Relaxed point defects in Y2Zr2N3 (C2/m)

Each is one defect in a periodic cell, named by the atoms that it adds and removes. Nearby atoms may have rearranged, and its site needn't be the most stable one. Unless it was free, the lattice is the bulk crystal's, which may come from another functional.

One N vacancy (N35Y24Zr24), relaxed in r2SCAN:
83
Lattice="-11.5717 0 -0.0314 5.7858 10.078 0.0157 -7.7445 0 -11.045" pbc="T T T"
Y -16.424 5.015 -11.057
Y -10.618 1.673 -11.036
Y -10.638 5.041 -11.047
Y -7.742 6.72 -11.042
N -15.446 0.008 -9.603
N -12.578 1.691 -9.553
N -9.679 3.361 -9.557
N -12.577 5.032 -9.551
N -12.578 8.424 -9.555
N -6.785 5.068 -9.523
N -3.881 6.718 -9.546
N -6.781 8.388 -9.534
Zr -11.547 3.371 -8.387
Zr -5.744 6.726 -8.37
Zr -14.507 1.56 -8.319
Zr -8.695 4.891 -8.298
Zr -2.9 5.185 -8.28
Zr -2.907 8.303 -8.278
Zr -8.703 8.535 -8.306
Zr -11.498 10.005 -8.35
Zr -8.81 1.798 -8.224
Zr -11.654 6.723 -8.225
Zr -5.892 10.068 -8.207
Zr -5.819 3.434 -8.136
N -4.841 1.694 -7.053
N -13.521 0.007 -7.031
N -10.628 1.676 -7.04
N -7.745 3.354 -7.025
N -4.834 5.043 -7.027
N -10.621 5.052 -7.046
N -1.945 6.722 -6.998
N -10.614 8.385 -7.048
N -4.839 8.425 -7.037
Y -15.446 0.003 -5.563
Y -6.774 1.677 -5.571
Y -9.654 6.718 -5.553
Y -12.56 1.687 -5.546
Y -9.664 3.363 -5.522
Y -3.88 3.36 -5.507
Y -6.772 5.037 -5.521
Y -0.979 5.039 -5.513
Y -3.874 6.719 -5.525
Y -6.771 8.4 -5.532
Y -0.982 8.392 -5.511
Y -3.884 10.071 -5.499
N -11.59 3.358 -4.057
N -8.695 1.663 -4.025
N -2.913 1.694 -4.009
N -2.914 5.024 -4.004
N -8.703 5.061 -4.028
N -5.802 6.722 -4.046
N -8.704 8.379 -4.033
N -2.911 8.408 -4.008
N -0.007 10.074 -4.032
Zr -7.656 0.001 -2.879
Zr -7.661 6.716 -2.861
Zr -4.827 1.545 -2.775
Zr -10.61 1.802 -2.761
Zr -1.872 3.355 -2.837
Zr -10.605 4.905 -2.78
Zr -4.828 5.169 -2.772
Zr -4.829 8.266 -2.774
Zr 0.959 8.521 -2.759
Zr -1.996 -0.001 -2.682
Zr -7.772 3.363 -2.711
Zr -1.993 6.717 -2.672
N -6.726 1.691 -1.532
N -0.96 1.655 -1.511
N -9.626 3.353 -1.501
N -6.742 5.022 -1.529
N -0.965 5.052 -1.5
N -3.856 6.72 -1.498
N -6.756 8.398 -1.537
N -0.955 8.379 -1.519
N 1.929 10.073 -1.487
Y -8.605 1.68 -0.078
Y -5.825 10.029 -0.052
Y -5.763 3.362 -0.029
Y -0.016 3.389 -0.036
Y -5.783 6.716 -0.015
Y -2.903 8.427 -0.018
Y 2.891 8.387 0.001
Y 0.011 10.073 -0.005
